Relaxed structures: P63/mmc MoSe2(0001) on R-3c AlF3(10-11)

9 cells of MoSe2(0001) on 4 of AlF3(10-11), with [2-1-10] along [1-210]; the film is strained by +2.0% and −3.4% in the plane and +0.7% along its normal. The learned potential PET-MAD placed the film on the substrate, for up to three pairs of terminations. DFT then relaxed up to 6 Å on each side of the interface, with the rest of the substrate held and the rest of the film rigid, and the same atoms of each slab alone.

The strained slab of P63/mmc MoSe2(0001) alone (36 Mo and 72 Se atoms), relaxed in r2SCAN+rVV10:
108
Lattice="-9.5902 0 0 4.7951 -8.7683 0 0 0 38.4" pbc="T T F"
Se -2.585 -8.421 7.62
Se 0.612 -8.42 7.62
Se 3.809 -8.42 7.62
Se -4.183 -5.498 7.62
Se -0.986 -5.498 7.62
Se 2.211 -5.498 7.62
Se -5.781 -2.575 7.62
Se -2.585 -2.575 7.62
Se 0.612 -2.575 7.62
Mo -4.183 -7.428 9.283
Mo -0.986 -7.428 9.283
Mo 2.211 -7.428 9.283
Mo -5.781 -4.506 9.283
Mo -2.584 -4.506 9.283
Mo 0.612 -4.506 9.283
Mo -7.38 -1.583 9.283
Mo -4.183 -1.583 9.283
Mo -0.986 -1.583 9.283
Se -2.584 -8.42 10.947
Se 0.612 -8.421 10.948
Se 3.809 -8.421 10.947
Se -4.183 -5.498 10.947
Se -0.986 -5.498 10.947
Se 2.211 -5.498 10.947
Se -5.781 -2.575 10.947
Se -2.584 -2.575 10.947
Se 0.612 -2.575 10.947
Se -4.184 -7.405 14.234
Se -0.987 -7.405 14.234
Se 2.21 -7.405 14.234
Se -5.782 -4.482 14.234
Se -2.585 -4.482 14.234
Se 0.611 -4.482 14.234
Se -7.381 -1.56 14.234
Se -4.184 -1.56 14.234
Se -0.987 -1.56 14.234
Mo -2.585 -8.398 15.902
Mo 0.611 -8.398 15.902
Mo 3.808 -8.398 15.902
Mo -4.184 -5.475 15.902
Mo -0.987 -5.475 15.902
Mo 2.21 -5.475 15.902
Mo -5.782 -2.553 15.902
Mo -2.585 -2.553 15.902
Mo 0.611 -2.553 15.902
Se -4.185 -7.405 17.569
Se -0.988 -7.405 17.569
Se 2.209 -7.405 17.569
Se -5.783 -4.482 17.569
Se -2.586 -4.482 17.569
Se 0.611 -4.482 17.569
Se -7.381 -1.559 17.569
Se -4.184 -1.559 17.569
Se -0.988 -1.559 17.569
Se -2.586 -8.393 20.84
Se 0.61 -8.393 20.84
Se 3.807 -8.393 20.84
Se -4.185 -5.471 20.84
Se -0.988 -5.471 20.84
Se 2.209 -5.471 20.84
Se -5.783 -2.548 20.84
Se -2.586 -2.548 20.84
Se 0.61 -2.548 20.84
Mo -4.185 -7.4 22.506
Mo -0.988 -7.4 22.506
Mo 2.209 -7.4 22.506
Mo -5.783 -4.477 22.506
Mo -2.587 -4.477 22.506
Mo 0.61 -4.477 22.506
Mo -7.382 -1.555 22.506
Mo -4.185 -1.555 22.506
Mo -0.988 -1.555 22.506
Se -2.585 -8.394 24.172
Se 0.612 -8.394 24.172
Se 3.808 -8.394 24.172
Se -4.183 -5.471 24.172
Se -0.987 -5.471 24.172
Se 2.21 -5.471 24.172
Se -5.782 -2.549 24.172
Se -2.585 -2.549 24.172
Se 0.612 -2.549 24.172
Se -4.189 -7.382 27.472
Se -0.992 -7.382 27.472
Se 2.205 -7.382 27.472
Se -5.787 -4.459 27.472
Se -2.59 -4.459 27.472
Se 0.606 -4.459 27.472
Se -7.385 -1.536 27.472
Se -4.189 -1.536 27.472
Se -0.992 -1.536 27.472
Mo -2.59 -8.376 29.131
Mo 0.607 -8.376 29.131
Mo 3.803 -8.376 29.131
Mo -4.189 -5.453 29.131
Mo -0.992 -5.453 29.131
Mo 2.205 -5.453 29.131
Mo -5.787 -2.53 29.131
Mo -2.59 -2.53 29.131
Mo 0.607 -2.53 29.131
Se -4.188 -7.381 30.794
Se -0.991 -7.381 30.794
Se 2.206 -7.381 30.794
Se -5.786 -4.459 30.794
Se -2.589 -4.459 30.794
Se 0.607 -4.459 30.794
Se -7.384 -1.536 30.794
Se -4.188 -1.536 30.794
Se -0.991 -1.536 30.794
